Relaxed point defects in Sr3Te2Sb2MgCd (P2/m)

Each is one defect in a periodic cell, named by the atoms that it adds and removes. Nearby atoms may have rearranged, and its site needn't be the most stable one. Unless it was free, the lattice is the bulk crystal's, which may come from another functional.

One Te vacancy (Cd8Mg8Sb16Sr24Te15), relaxed in r2SCAN+rVV10:
71
Lattice="8.1551 -9.4258 0.0064 0 18.8516 0 -10.8608 9.4258 15.5196" pbc="T T T"
Sr 4.103 -2.32 0.04
Sr 8.117 0 0.035
Sr 4.103 2.32 0.04
Sr 0.004 4.709 0.004
Sr 4.074 7.069 0.007
Sr 4.074 11.783 0.007
Sr 0.004 14.143 0.004
Sr -0.002 18.852 0.002
Te 5.428 -4.709 1.932
Te 1.376 2.349 1.931
Te 5.428 4.709 1.932
Te 1.354 7.076 1.932
Te 5.426 9.426 1.931
Te 1.354 11.776 1.932
Te 1.376 16.503 1.931
Sr -1.351 2.356 3.821
Sr -1.386 7.115 3.788
Sr -1.386 11.737 3.788
Sr -1.351 16.496 3.821
Sr 2.738 0 3.862
Sr 2.7 4.717 3.879
Sr 2.705 9.426 3.881
Sr 2.7 14.134 3.879
Sb -0.033 0 5.821
Sb -0.058 4.733 5.814
Sb -4.053 7.071 5.835
Sb -0.053 9.426 5.825
Sb -4.053 11.78 5.835
Sb -0.058 14.119 5.814
Sb -4.048 16.497 5.842
Sb -4.048 21.207 5.842
Cd 1.353 -2.37 6.711
Cd 1.353 2.37 6.711
Cd 1.362 7.073 6.721
Cd 1.362 11.779 6.721
Mg -2.745 4.716 6.8
Mg -2.748 9.426 6.805
Mg -2.745 14.135 6.8
Mg -2.732 18.852 6.8
Mg 0.043 0 8.716
Mg 0.037 4.717 8.713
Mg 0.036 9.426 8.724
Mg 0.037 14.135 8.713
Cd -4.069 7.069 8.803
Cd -4.069 11.783 8.803
Cd -4.068 16.497 8.806
Cd -4.068 21.206 8.806
Sb 1.343 -2.36 9.68
Sb 1.343 2.36 9.68
Sb -2.656 4.712 9.695
Sb 1.343 7.07 9.688
Sb -2.657 9.426 9.697
Sb 1.343 11.782 9.688
Sb -2.656 14.139 9.695
Sb -2.654 18.852 9.696
Sr -5.409 9.426 11.643
Sr -1.347 2.356 11.712
Sr -5.41 4.715 11.651
Sr -1.348 7.063 11.718
Sr -1.348 11.789 11.718
Sr -5.41 14.137 11.651
Sr -1.347 16.495 11.712
Sr -5.415 18.852 11.654
Te -4.071 2.356 13.6
Te -4.073 7.074 13.608
Te -8.12 9.426 13.614
Te -4.073 11.778 13.608
Te -8.119 14.118 13.62
Te -4.071 16.496 13.6
Te -8.152 18.852 13.616
Te -8.119 23.585 13.62
